Relaxed structures from a DFT study of these cases:
- a 2-atom Sb cluster on Ta(110)
- a single Sb adatom on Ta(110)
- a 3-atom Sb cluster on Ta(110)
- a 4-atom Sb cluster on Ta(110)
- a 5-atom Sb cluster on Ta(110)
- a 6-atom Sb cluster on Ta(110)

They can include metastable forms and reference structures, such as a clean host or a free molecule. Learned potentials proposed many of the starting structures, and made any amorphous part.

A slab (Sb5Ta96), relaxed in PBEsol with the first 48 atoms held:
101
Lattice="11.3674 -8.038 0 7.5783 10.7173 0 0 0 25.4016" pbc="T T F"
Ta 7.579 -5.358 1.992
Ta 10.42 -5.358 1.992
Ta 3.789 -2.68 1.992
Ta 6.631 -2.68 1.992
Ta 9.473 -2.68 1.992
Ta 12.314 -2.68 1.992
Ta 0 0 1.992
Ta 2.842 0 1.992
Ta 5.684 0 1.992
Ta 8.526 0 1.992
Ta 11.367 0 1.992
Ta 14.209 0 1.992
Ta 1.895 2.68 1.992
Ta 4.737 2.68 1.992
Ta 7.579 2.68 1.992
Ta 10.42 2.68 1.992
Ta 13.262 2.68 1.992
Ta 16.104 2.68 1.992
Ta 3.789 5.358 1.992
Ta 6.631 5.358 1.992
Ta 9.473 5.358 1.992
Ta 12.314 5.358 1.992
Ta 5.684 8.038 1.992
Ta 8.526 8.038 1.992
Ta 9.473 -6.698 4.312
Ta 5.684 -4.019 4.312
Ta 8.526 -4.019 4.312
Ta 11.367 -4.019 4.312
Ta 1.895 -1.34 4.312
Ta 4.737 -1.34 4.312
Ta 7.579 -1.34 4.312
Ta 10.42 -1.34 4.312
Ta 13.262 -1.34 4.312
Ta 0.947 1.34 4.312
Ta 3.789 1.34 4.312
Ta 6.631 1.34 4.312
Ta 9.473 1.34 4.312
Ta 12.314 1.34 4.312
Ta 15.156 1.34 4.312
Ta 2.842 4.019 4.312
Ta 5.684 4.019 4.312
Ta 8.526 4.019 4.312
Ta 11.367 4.019 4.312
Ta 14.209 4.019 4.312
Ta 4.737 6.698 4.312
Ta 7.579 6.698 4.312
Ta 10.42 6.698 4.312
Ta 6.631 9.378 4.312
Ta 7.578 -5.359 6.587
Ta 10.411 -5.371 6.567
Ta 3.787 -2.674 6.589
Ta 6.632 -2.683 6.593
Ta 9.47 -2.678 6.612
Ta 2.845 0.001 6.591
Ta 5.678 -0.01 6.589
Ta 8.532 0.002 6.645
Ta 14.203 -0.002 6.645
Ta 1.9 2.668 6.612
Ta 4.748 2.694 6.65
Ta 13.265 2.678 6.612
Ta 16.103 2.683 6.593
Ta 6.619 5.344 6.65
Ta 9.468 5.371 6.612
Ta 12.324 5.371 6.567
Ta 5.69 8.048 6.589
Ta 8.522 8.037 6.591
Ta 7.581 10.711 6.589
Ta 12.324 -2.671 6.663
Ta 11.367 0 6.684
Ta 7.578 2.682 6.663
Ta 10.411 2.671 6.663
Ta 3.789 5.356 6.663
Ta 9.479 -6.695 8.824
Ta 11.29 -4.148 8.835
Ta 8.498 -4.027 8.833
Ta 7.553 -1.393 8.848
Ta 1.895 -1.34 8.824
Ta 4.73 -1.35 8.819
Ta 16.148 -1.24 8.85
Ta 6.587 1.24 8.85
Ta 0.964 1.286 8.838
Ta 3.798 1.315 8.83
Ta 15.182 1.393 8.848
Ta 14.237 4.027 8.833
Ta 11.445 4.148 8.835
Ta 7.569 6.723 8.83
Ta 13.256 6.695 8.824
Ta 10.404 6.752 8.838
Ta 6.638 9.388 8.819
Ta 14.155 -4.086 8.889
Ta 10.389 -1.427 8.914
Ta 12.346 1.427 8.914
Ta 8.58 4.087 8.889
Ta 13.304 -1.282 8.986
Ta 9.43 1.283 8.986
Ta 5.683 4.019 8.989
Sb 12.27 -2.962 11.14
Sb 11.366 0 11.142
Sb 7.439 2.654 11.067
Sb 10.464 2.963 11.14
Sb 3.928 5.385 11.067

A slab (Sb5Ta96), relaxed in RPBE with the first 48 atoms held:
101
Lattice="11.5673 -8.1793 0 7.7115 10.9058 0 0 0 25.8483" pbc="T T F"
Ta 7.712 -5.453 2.027
Ta 10.603 -5.452 2.027
Ta 3.856 -2.727 2.027
Ta 6.748 -2.727 2.027
Ta 9.64 -2.727 2.027
Ta 12.531 -2.727 2.027
Ta 0 0 2.027
Ta 2.892 0 2.027
Ta 5.784 0 2.027
Ta 8.676 0 2.027
Ta 11.567 0 2.027
Ta 14.459 0 2.027
Ta 1.928 2.727 2.027
Ta 4.82 2.727 2.027
Ta 7.712 2.727 2.027
Ta 10.603 2.727 2.027
Ta 13.495 2.727 2.027
Ta 16.387 2.727 2.027
Ta 3.856 5.452 2.027
Ta 6.748 5.452 2.027
Ta 9.64 5.452 2.027
Ta 12.531 5.452 2.027
Ta 5.784 8.179 2.027
Ta 8.676 8.179 2.027
Ta 9.64 -6.816 4.388
Ta 5.784 -4.09 4.388
Ta 8.676 -4.09 4.388
Ta 11.567 -4.09 4.388
Ta 1.928 -1.363 4.388
Ta 4.82 -1.363 4.388
Ta 7.712 -1.363 4.388
Ta 10.603 -1.363 4.388
Ta 13.495 -1.363 4.388
Ta 0.964 1.363 4.388
Ta 3.856 1.363 4.388
Ta 6.748 1.363 4.388
Ta 9.64 1.363 4.388
Ta 12.531 1.363 4.388
Ta 15.423 1.363 4.388
Ta 2.892 4.09 4.388
Ta 5.784 4.09 4.388
Ta 8.676 4.09 4.388
Ta 11.567 4.09 4.388
Ta 14.459 4.09 4.388
Ta 4.82 6.816 4.388
Ta 7.712 6.816 4.388
Ta 10.603 6.816 4.388
Ta 6.748 9.542 4.388
Ta 7.711 -5.453 6.741
Ta 10.602 -5.459 6.744
Ta 13.489 -5.451 6.749
Ta 9.639 -2.73 6.735
Ta 12.527 -2.734 6.726
Ta 15.402 -2.713 6.712
Ta 5.799 0.007 6.723
Ta 8.68 -0.009 6.72
Ta 11.566 0.003 6.716
Ta 14.459 0.007 6.725
Ta 7.73 2.716 6.709
Ta 10.613 2.732 6.723
Ta 13.495 2.735 6.735
Ta 16.389 2.735 6.747
Ta 4.842 2.753 6.671
Ta 6.728 5.423 6.662
Ta 9.637 5.443 6.726
Ta 11.557 -8.171 6.755
Ta 6.754 -2.731 6.754
Ta 2.894 0.001 6.781
Ta 17.337 0.003 6.752
Ta 12.535 5.454 6.755
Ta 8.668 8.174 6.786
Ta 11.564 8.176 6.797
Ta 9.623 -6.794 9.035
Ta 12.493 -6.803 9.038
Ta 5.838 -4.116 9.043
Ta 8.708 -4.103 8.998
Ta 11.557 -4.088 8.998
Ta 14.413 -4.03 8.987
Ta 7.764 -1.396 8.991
Ta 13.486 -1.359 8.988
Ta 10.617 -1.342 8.982
Ta 16.294 -1.337 8.996
Ta 6.82 1.346 8.991
Ta 9.653 1.35 8.979
Ta 12.508 1.354 8.982
Ta 15.393 1.382 8.995
Ta 18.256 1.414 9.031
Ta 4.012 1.549 8.985
Ta 8.72 4.03 8.993
Ta 5.794 4.087 8.971
Ta 11.615 4.075 8.995
Ta 14.475 4.075 8.999
Ta 7.56 6.591 8.98
Ta 1.931 -1.366 9.135
Ta 4.886 -1.231 9.064
Ta 10.489 6.73 9.098
Sb 4.149 -2.912 11.209
Sb 2.95 0.31 11.197
Sb 8.256 8.087 11.154
Sb 3.258 -1.361 13.689
Sb 8.511 8.395 13.958

A slab (Sb5Ta96), relaxed in PBEsol with the first 48 atoms held:
101
Lattice="11.3674 -8.038 0 7.5783 10.7173 0 0 0 25.4016" pbc="T T F"
Ta 7.579 -5.358 1.992
Ta 10.42 -5.358 1.992
Ta 3.789 -2.68 1.992
Ta 6.631 -2.68 1.992
Ta 9.473 -2.68 1.992
Ta 12.314 -2.68 1.992
Ta 0 0 1.992
Ta 2.842 0 1.992
Ta 5.684 0 1.992
Ta 8.526 0 1.992
Ta 11.367 0 1.992
Ta 14.209 0 1.992
Ta 1.895 2.68 1.992
Ta 4.737 2.68 1.992
Ta 7.579 2.68 1.992
Ta 10.42 2.68 1.992
Ta 13.262 2.68 1.992
Ta 16.104 2.68 1.992
Ta 3.789 5.358 1.992
Ta 6.631 5.358 1.992
Ta 9.473 5.358 1.992
Ta 12.314 5.358 1.992
Ta 5.684 8.038 1.992
Ta 8.526 8.038 1.992
Ta 9.473 -6.698 4.312
Ta 5.684 -4.019 4.312
Ta 8.526 -4.019 4.312
Ta 11.367 -4.019 4.312
Ta 1.895 -1.34 4.312
Ta 4.737 -1.34 4.312
Ta 7.579 -1.34 4.312
Ta 10.42 -1.34 4.312
Ta 13.262 -1.34 4.312
Ta 0.947 1.34 4.312
Ta 3.789 1.34 4.312
Ta 6.631 1.34 4.312
Ta 9.473 1.34 4.312
Ta 12.314 1.34 4.312
Ta 15.156 1.34 4.312
Ta 2.842 4.019 4.312
Ta 5.684 4.019 4.312
Ta 8.526 4.019 4.312
Ta 11.367 4.019 4.312
Ta 14.209 4.019 4.312
Ta 4.737 6.698 4.312
Ta 7.579 6.698 4.312
Ta 10.42 6.698 4.312
Ta 6.631 9.378 4.312
Ta 6.613 5.331 6.545
Ta 11.353 -8.027 6.637
Ta 7.578 -5.358 6.625
Ta 10.418 -5.364 6.627
Ta 13.252 -5.358 6.63
Ta 6.639 -2.685 6.638
Ta 9.473 -2.683 6.618
Ta 12.31 -2.686 6.607
Ta 15.137 -2.667 6.595
Ta 5.699 0.006 6.602
Ta 8.53 -0.008 6.601
Ta 11.366 0.003 6.599
Ta 14.208 0.007 6.606
Ta 17.038 0.006 6.632
Ta 4.756 2.704 6.553
Ta 7.594 2.67 6.591
Ta 10.429 2.685 6.604
Ta 13.262 2.688 6.617
Ta 16.103 2.688 6.629
Ta 9.473 5.35 6.606
Ta 12.321 5.36 6.641
Ta 2.842 0.001 6.656
Ta 8.519 8.034 6.663
Ta 11.369 8.032 6.676
Ta 14.163 -3.968 8.836
Ta 7.629 -1.367 8.844
Ta 10.435 -1.32 8.834
Ta 13.256 -1.337 8.839
Ta 16.02 -1.311 8.844
Ta 6.699 1.325 8.839
Ta 9.483 1.33 8.828
Ta 12.294 1.33 8.834
Ta 15.126 1.356 8.846
Ta 3.938 1.519 8.824
Ta 5.691 4.016 8.818
Ta 8.566 3.964 8.841
Ta 11.41 4.002 8.847
Ta 7.433 6.485 8.819
Ta 9.453 -6.677 8.885
Ta 12.27 -6.685 8.891
Ta 5.742 -4.045 8.901
Ta 8.558 -4.031 8.851
Ta 11.357 -4.014 8.85
Ta 4.804 -1.212 8.905
Ta 17.94 1.389 8.883
Ta 14.223 4.003 8.851
Ta 10.312 6.611 8.94
Ta 1.898 -1.341 8.966
Sb 4.069 -2.859 11.014
Sb 2.893 0.3 10.997
Sb 8.137 7.949 10.957
Sb 3.23 -1.334 13.419
Sb 8.373 8.26 13.697

A slab (Sb6Ta96), relaxed in r2SCAN+rVV10 with the first 48 atoms held:
102
Lattice="11.4114 -8.0691 0 7.6076 10.7588 0 0 0 25.5" pbc="T T F"
Ta 7.608 -5.379 2
Ta 10.46 -5.379 2
Ta 3.804 -2.69 2
Ta 6.657 -2.69 2
Ta 9.51 -2.69 2
Ta 12.362 -2.69 2
Ta 0 0 2
Ta 2.853 0 2
Ta 5.706 0 2
Ta 8.559 0 2
Ta 11.411 0 2
Ta 14.264 0 2
Ta 1.902 2.69 2
Ta 4.755 2.69 2
Ta 7.608 2.69 2
Ta 10.46 2.69 2
Ta 13.313 2.69 2
Ta 16.166 2.69 2
Ta 3.804 5.379 2
Ta 6.657 5.379 2
Ta 9.51 5.379 2
Ta 12.362 5.379 2
Ta 5.706 8.069 2
Ta 8.559 8.069 2
Ta 9.51 -6.724 4.329
Ta 5.706 -4.035 4.329
Ta 8.559 -4.035 4.329
Ta 11.411 -4.035 4.329
Ta 1.902 -1.345 4.329
Ta 4.755 -1.345 4.329
Ta 7.608 -1.345 4.329
Ta 10.46 -1.345 4.329
Ta 13.313 -1.345 4.329
Ta 0.951 1.345 4.329
Ta 3.804 1.345 4.329
Ta 6.657 1.345 4.329
Ta 9.51 1.345 4.329
Ta 12.362 1.345 4.329
Ta 15.215 1.345 4.329
Ta 2.853 4.035 4.329
Ta 5.706 4.035 4.329
Ta 8.559 4.035 4.329
Ta 11.411 4.035 4.329
Ta 14.264 4.035 4.329
Ta 4.755 6.724 4.329
Ta 7.608 6.724 4.329
Ta 10.46 6.724 4.329
Ta 6.657 9.414 4.329
Ta 10.472 -5.39 6.619
Ta 3.801 -2.674 6.623
Ta 6.646 -2.692 6.623
Ta 0.005 -0.001 6.62
Ta 2.858 0.007 6.624
Ta 5.699 -0.009 6.623
Ta 17.123 0.013 6.604
Ta 1.915 2.679 6.647
Ta 13.318 2.686 6.632
Ta 16.172 2.685 6.616
Ta 9.502 5.395 6.631
Ta 12.362 5.401 6.581
Ta 15.203 5.355 6.576
Ta 8.559 8.075 6.613
Ta 9.507 -2.685 6.674
Ta 12.373 -2.696 6.696
Ta 8.561 0.008 6.685
Ta 11.407 -0.003 6.707
Ta 14.258 -0.012 6.671
Ta 4.766 2.696 6.675
Ta 7.609 2.693 6.691
Ta 10.453 2.686 6.683
Ta 3.803 5.372 6.685
Ta 6.648 5.367 6.676
Ta 8.451 -4.212 8.834
Ta 11.324 -4.155 8.947
Ta 14.206 -4.105 8.943
Ta 7.602 -1.461 8.923
Ta 4.732 -1.317 8.874
Ta 16.226 -1.236 8.865
Ta 6.623 1.233 8.9
Ta 0.992 1.3 8.885
Ta 3.824 1.327 8.886
Ta 15.253 1.385 8.895
Ta 12.419 1.462 8.94
Ta 14.295 4.032 8.869
Ta 17.158 3.983 8.882
Ta 8.622 4.103 8.924
Ta 11.492 4.194 8.856
Ta 13.256 6.742 8.869
Ta 7.616 6.758 8.875
Ta 10.431 6.786 8.879
Ta 6.661 9.422 8.858
Ta 9.505 9.407 8.86
Ta 10.459 -1.365 9.012
Ta 13.363 -1.292 9.035
Ta 9.493 1.31 9.023
Ta 5.733 4.021 9.03
Sb 9.224 -2.903 11.111
Sb 7.476 2.659 11.111
Sb 4.051 5.399 11.09
Sb 12.414 -2.942 11.245
Sb 11.523 0.079 11.215
Sb 10.543 3.015 11.173

A slab (Sb6Ta96), relaxed in r2SCAN+rVV10 with the first 48 atoms held:
102
Lattice="11.4114 -8.0691 0 7.6076 10.7588 0 0 0 25.5" pbc="T T F"
Ta 7.608 -5.379 2
Ta 10.46 -5.379 2
Ta 3.804 -2.69 2
Ta 6.657 -2.69 2
Ta 9.51 -2.69 2
Ta 12.362 -2.69 2
Ta 0 0 2
Ta 2.853 0 2
Ta 5.706 0 2
Ta 8.559 0 2
Ta 11.411 0 2
Ta 14.264 0 2
Ta 1.902 2.69 2
Ta 4.755 2.69 2
Ta 7.608 2.69 2
Ta 10.46 2.69 2
Ta 13.313 2.69 2
Ta 16.166 2.69 2
Ta 3.804 5.379 2
Ta 6.657 5.379 2
Ta 9.51 5.379 2
Ta 12.362 5.379 2
Ta 5.706 8.069 2
Ta 8.559 8.069 2
Ta 9.51 -6.724 4.329
Ta 5.706 -4.035 4.329
Ta 8.559 -4.035 4.329
Ta 11.411 -4.035 4.329
Ta 1.902 -1.345 4.329
Ta 4.755 -1.345 4.329
Ta 7.608 -1.345 4.329
Ta 10.46 -1.345 4.329
Ta 13.313 -1.345 4.329
Ta 0.951 1.345 4.329
Ta 3.804 1.345 4.329
Ta 6.657 1.345 4.329
Ta 9.51 1.345 4.329
Ta 12.362 1.345 4.329
Ta 15.215 1.345 4.329
Ta 2.853 4.035 4.329
Ta 5.706 4.035 4.329
Ta 8.559 4.035 4.329
Ta 11.411 4.035 4.329
Ta 14.264 4.035 4.329
Ta 4.755 6.724 4.329
Ta 7.608 6.724 4.329
Ta 10.46 6.724 4.329
Ta 6.657 9.414 4.329
Ta 10.451 -5.395 6.593
Ta 3.792 -2.677 6.613
Ta 6.644 -2.713 6.589
Ta 2.858 0.003 6.626
Ta 5.696 0 6.64
Ta 1.911 2.677 6.643
Ta 13.32 2.689 6.635
Ta 16.162 2.689 6.619
Ta 9.506 5.396 6.631
Ta 12.381 5.402 6.582
Ta 15.225 5.37 6.609
Ta 5.713 8.081 6.611
Ta 8.552 8.064 6.617
Ta 7.611 10.751 6.613
Ta 9.515 -2.693 6.662
Ta 12.37 -2.68 6.689
Ta 8.564 0.013 6.687
Ta 11.409 -0.009 6.709
Ta 14.257 0 6.674
Ta 4.768 2.703 6.678
Ta 7.599 2.695 6.686
Ta 10.448 2.684 6.688
Ta 3.805 5.377 6.679
Ta 6.651 5.371 6.675
Ta 9.513 -6.726 8.865
Ta 11.348 -4.156 8.865
Ta 8.556 -4.101 8.904
Ta 14.204 -4.099 8.928
Ta 5.707 -4.035 8.862
Ta 7.507 -1.505 8.854
Ta 4.694 -1.34 8.876
Ta 16.212 -1.236 8.871
Ta 0.966 1.277 8.872
Ta 3.819 1.345 8.89
Ta 6.653 1.258 8.945
Ta 15.227 1.391 8.908
Ta 14.316 4.027 8.879
Ta 8.627 4.089 8.927
Ta 11.529 4.214 8.852
Ta 7.591 6.737 8.889
Ta 10.421 6.79 8.881
Ta 6.666 9.427 8.861
Ta 9.506 9.409 8.866
Ta 10.419 -1.413 9.014
Ta 13.349 -1.287 9.017
Ta 9.504 1.345 9.047
Ta 12.381 1.439 8.955
Ta 5.71 4.038 9.025
Sb 3.967 5.407 11.093
Sb 12.282 -2.975 11.18
Sb 8.329 -0.303 11.174
Sb 7.428 2.833 11.177
Sb 10.587 3.078 11.167
Sb 11.553 0.038 11.265

A slab (Sb6Ta96), relaxed in r2SCAN+rVV10 with the first 48 atoms held:
102
Lattice="11.4114 -8.0691 0 7.6076 10.7588 0 0 0 25.5" pbc="T T F"
Ta 7.608 -5.379 2
Ta 10.46 -5.379 2
Ta 3.804 -2.69 2
Ta 6.657 -2.69 2
Ta 9.51 -2.69 2
Ta 12.362 -2.69 2
Ta 0 0 2
Ta 2.853 0 2
Ta 5.706 0 2
Ta 8.559 0 2
Ta 11.411 0 2
Ta 14.264 0 2
Ta 1.902 2.69 2
Ta 4.755 2.69 2
Ta 7.608 2.69 2
Ta 10.46 2.69 2
Ta 13.313 2.69 2
Ta 16.166 2.69 2
Ta 3.804 5.379 2
Ta 6.657 5.379 2
Ta 9.51 5.379 2
Ta 12.362 5.379 2
Ta 5.706 8.069 2
Ta 8.559 8.069 2
Ta 9.51 -6.724 4.329
Ta 5.706 -4.035 4.329
Ta 8.559 -4.035 4.329
Ta 11.411 -4.035 4.329
Ta 1.902 -1.345 4.329
Ta 4.755 -1.345 4.329
Ta 7.608 -1.345 4.329
Ta 10.46 -1.345 4.329
Ta 13.313 -1.345 4.329
Ta 0.951 1.345 4.329
Ta 3.804 1.345 4.329
Ta 6.657 1.345 4.329
Ta 9.51 1.345 4.329
Ta 12.362 1.345 4.329
Ta 15.215 1.345 4.329
Ta 2.853 4.035 4.329
Ta 5.706 4.035 4.329
Ta 8.559 4.035 4.329
Ta 11.411 4.035 4.329
Ta 14.264 4.035 4.329
Ta 4.755 6.724 4.329
Ta 7.608 6.724 4.329
Ta 10.46 6.724 4.329
Ta 6.657 9.414 4.329
Ta 10.47 -5.38 6.649
Ta 13.312 -5.379 6.632
Ta 9.517 -2.691 6.626
Ta 12.361 -2.7 6.629
Ta 0.005 -0.002 6.649
Ta 8.579 0.029 6.567
Ta 11.418 -0.017 6.61
Ta 14.255 -0.012 6.598
Ta 4.75 2.688 6.625
Ta 7.593 2.708 6.615
Ta 10.446 2.662 6.585
Ta 3.806 5.377 6.616
Ta 6.664 5.389 6.639
Ta 5.715 8.064 6.647
Ta 7.606 -5.378 6.713
Ta 6.655 -2.679 6.693
Ta 2.846 -0.003 6.662
Ta 5.699 0.013 6.655
Ta 13.314 2.69 6.666
Ta 16.177 2.691 6.686
Ta 9.504 5.388 6.658
Ta 12.355 5.384 6.692
Ta 8.562 8.072 6.664
Ta 11.396 8.075 6.658
Ta 9.606 -6.67 8.949
Ta 11.451 -4.067 8.89
Ta 14.273 -4.011 8.863
Ta 10.519 -1.377 8.875
Ta 4.681 -1.298 8.906
Ta 13.325 -1.348 8.862
Ta 7.764 -1.117 8.851
Ta 15.152 1.231 8.869
Ta 1.006 1.333 8.861
Ta 9.509 1.339 8.865
Ta 12.348 1.266 8.897
Ta 3.787 1.376 8.887
Ta 6.608 1.426 8.887
Ta 11.289 3.838 8.867
Ta 5.696 4.037 8.876
Ta 8.48 4.053 8.866
Ta 4.764 6.677 8.868
Ta 7.619 6.74 8.91
Ta 10.433 6.761 8.933
Ta 6.657 9.399 8.906
Ta 5.706 -4.032 9.002
Ta 8.618 -3.897 8.987
Ta 14.198 3.947 9.022
Ta 9.488 9.419 8.953
Sb 6.582 -2.253 10.993
Sb 12.078 5.241 11.032
Sb 16.227 2.409 11.119
Sb 7.914 -5.457 11.164
Sb 13.607 5.532 13.505
Sb 6.287 -2.557 13.734

A slab (Sb6Ta96), relaxed in RPBE with the first 48 atoms held:
102
Lattice="11.5673 -8.1793 0 7.7115 10.9058 0 0 0 25.8483" pbc="T T F"
Ta 7.712 -5.453 2.027
Ta 10.603 -5.452 2.027
Ta 3.856 -2.727 2.027
Ta 6.748 -2.727 2.027
Ta 9.64 -2.727 2.027
Ta 12.531 -2.727 2.027
Ta 0 0 2.027
Ta 2.892 0 2.027
Ta 5.784 0 2.027
Ta 8.676 0 2.027
Ta 11.567 0 2.027
Ta 14.459 0 2.027
Ta 1.928 2.727 2.027
Ta 4.82 2.727 2.027
Ta 7.712 2.727 2.027
Ta 10.603 2.727 2.027
Ta 13.495 2.727 2.027
Ta 16.387 2.727 2.027
Ta 3.856 5.452 2.027
Ta 6.748 5.452 2.027
Ta 9.64 5.452 2.027
Ta 12.531 5.452 2.027
Ta 5.784 8.179 2.027
Ta 8.676 8.179 2.027
Ta 9.64 -6.816 4.388
Ta 5.784 -4.09 4.388
Ta 8.676 -4.09 4.388
Ta 11.567 -4.09 4.388
Ta 1.928 -1.363 4.388
Ta 4.82 -1.363 4.388
Ta 7.712 -1.363 4.388
Ta 10.603 -1.363 4.388
Ta 13.495 -1.363 4.388
Ta 0.964 1.363 4.388
Ta 3.856 1.363 4.388
Ta 6.748 1.363 4.388
Ta 9.64 1.363 4.388
Ta 12.531 1.363 4.388
Ta 15.423 1.363 4.388
Ta 2.892 4.09 4.388
Ta 5.784 4.09 4.388
Ta 8.676 4.09 4.388
Ta 11.567 4.09 4.388
Ta 14.459 4.09 4.388
Ta 4.82 6.816 4.388
Ta 7.712 6.816 4.388
Ta 10.603 6.816 4.388
Ta 6.748 9.542 4.388
Ta 10.612 -5.463 6.709
Ta 3.854 -2.711 6.714
Ta 6.74 -2.73 6.714
Ta 0.004 0 6.711
Ta 2.897 0.007 6.715
Ta 5.778 -0.009 6.713
Ta 17.357 0.012 6.697
Ta 1.939 2.718 6.737
Ta 13.499 2.725 6.723
Ta 16.392 2.722 6.706
Ta 15.411 5.429 6.668
Ta 9.633 5.466 6.722
Ta 12.532 5.475 6.671
Ta 8.677 8.184 6.704
Ta 9.639 -2.723 6.763
Ta 12.541 -2.73 6.792
Ta 8.68 0.006 6.777
Ta 11.564 -0.002 6.799
Ta 14.453 -0.011 6.761
Ta 4.83 2.734 6.765
Ta 7.714 2.728 6.782
Ta 10.595 2.721 6.776
Ta 3.852 5.447 6.776
Ta 6.739 5.44 6.766
Ta 8.573 -4.258 8.957
Ta 7.713 -1.475 9.03
Ta 4.803 -1.336 8.982
Ta 16.443 -1.263 8.986
Ta 1.001 1.326 8.991
Ta 3.876 1.349 8.99
Ta 6.719 1.256 9.018
Ta 15.457 1.399 8.997
Ta 17.39 4.042 8.99
Ta 14.487 4.089 8.978
Ta 8.737 4.152 9.042
Ta 11.645 4.243 8.975
Ta 7.72 6.843 8.98
Ta 13.44 6.828 8.977
Ta 10.575 6.873 8.987
Ta 6.751 9.548 8.969
Ta 9.636 9.536 8.97
Ta 11.478 -4.204 9.065
Ta 14.398 -4.156 9.058
Ta 10.605 -1.379 9.129
Ta 9.619 1.326 9.143
Ta 12.582 1.477 9.056
Ta 5.809 4.075 9.132
Ta 13.547 -1.308 9.153
Sb 9.361 -2.933 11.271
Sb 7.56 2.708 11.271
Sb 10.68 3.055 11.333
Sb 4.12 5.457 11.251
Sb 12.591 -2.98 11.401
Sb 11.678 0.078 11.375

A slab (Sb6Ta96), relaxed in PBEsol with the first 48 atoms held:
102
Lattice="11.3674 -8.038 0 7.5783 10.7173 0 0 0 25.4016" pbc="T T F"
Ta 7.579 -5.358 1.992
Ta 10.42 -5.358 1.992
Ta 3.789 -2.68 1.992
Ta 6.631 -2.68 1.992
Ta 9.473 -2.68 1.992
Ta 12.314 -2.68 1.992
Ta 0 0 1.992
Ta 2.842 0 1.992
Ta 5.684 0 1.992
Ta 8.526 0 1.992
Ta 11.367 0 1.992
Ta 14.209 0 1.992
Ta 1.895 2.68 1.992
Ta 4.737 2.68 1.992
Ta 7.579 2.68 1.992
Ta 10.42 2.68 1.992
Ta 13.262 2.68 1.992
Ta 16.104 2.68 1.992
Ta 3.789 5.358 1.992
Ta 6.631 5.358 1.992
Ta 9.473 5.358 1.992
Ta 12.314 5.358 1.992
Ta 5.684 8.038 1.992
Ta 8.526 8.038 1.992
Ta 9.473 -6.698 4.312
Ta 5.684 -4.019 4.312
Ta 8.526 -4.019 4.312
Ta 11.367 -4.019 4.312
Ta 1.895 -1.34 4.312
Ta 4.737 -1.34 4.312
Ta 7.579 -1.34 4.312
Ta 10.42 -1.34 4.312
Ta 13.262 -1.34 4.312
Ta 0.947 1.34 4.312
Ta 3.789 1.34 4.312
Ta 6.631 1.34 4.312
Ta 9.473 1.34 4.312
Ta 12.314 1.34 4.312
Ta 15.156 1.34 4.312
Ta 2.842 4.019 4.312
Ta 5.684 4.019 4.312
Ta 8.526 4.019 4.312
Ta 11.367 4.019 4.312
Ta 14.209 4.019 4.312
Ta 4.737 6.698 4.312
Ta 7.579 6.698 4.312
Ta 10.42 6.698 4.312
Ta 6.631 9.378 4.312
Ta 10.429 -5.368 6.589
Ta 3.787 -2.666 6.595
Ta 6.623 -2.678 6.597
Ta 9.471 -2.676 6.641
Ta 0.003 0 6.592
Ta 2.848 0.008 6.597
Ta 5.678 -0.007 6.596
Ta 14.202 -0.012 6.639
Ta 17.055 0.011 6.58
Ta 1.905 2.67 6.62
Ta 4.747 2.689 6.648
Ta 13.265 2.677 6.602
Ta 16.107 2.675 6.589
Ta 6.621 5.344 6.647
Ta 15.145 5.338 6.553
Ta 9.466 5.372 6.603
Ta 12.316 5.379 6.556
Ta 8.525 8.042 6.587
Ta 12.327 -2.684 6.672
Ta 8.527 0.007 6.654
Ta 11.365 -0.001 6.676
Ta 7.579 2.683 6.665
Ta 10.412 2.674 6.657
Ta 3.788 5.352 6.661
Ta 8.424 -4.18 8.803
Ta 4.717 -1.315 8.832
Ta 16.161 -1.237 8.834
Ta 0.98 1.301 8.842
Ta 3.808 1.327 8.841
Ta 18.001 1.348 8.819
Ta 15.186 1.372 8.846
Ta 14.233 4.016 8.829
Ta 17.085 3.976 8.838
Ta 11.444 4.166 8.822
Ta 7.585 6.724 8.83
Ta 13.213 6.714 8.828
Ta 10.396 6.752 8.836
Ta 9.47 9.371 8.82
Ta 11.28 -4.13 8.909
Ta 14.15 -4.089 8.906
Ta 7.575 -1.437 8.88
Ta 6.598 1.236 8.865
Ta 12.365 1.451 8.897
Ta 8.588 4.086 8.888
Ta 10.422 -1.353 8.958
Ta 13.316 -1.287 8.999
Ta 9.446 1.304 8.985
Ta 5.709 4.006 8.986
Sb 9.221 -2.863 11.069
Sb 7.441 2.664 11.078
Sb 10.479 2.988 11.134
Sb 4.045 5.356 11.056
Sb 12.379 -2.925 11.204
Sb 11.467 0.069 11.174
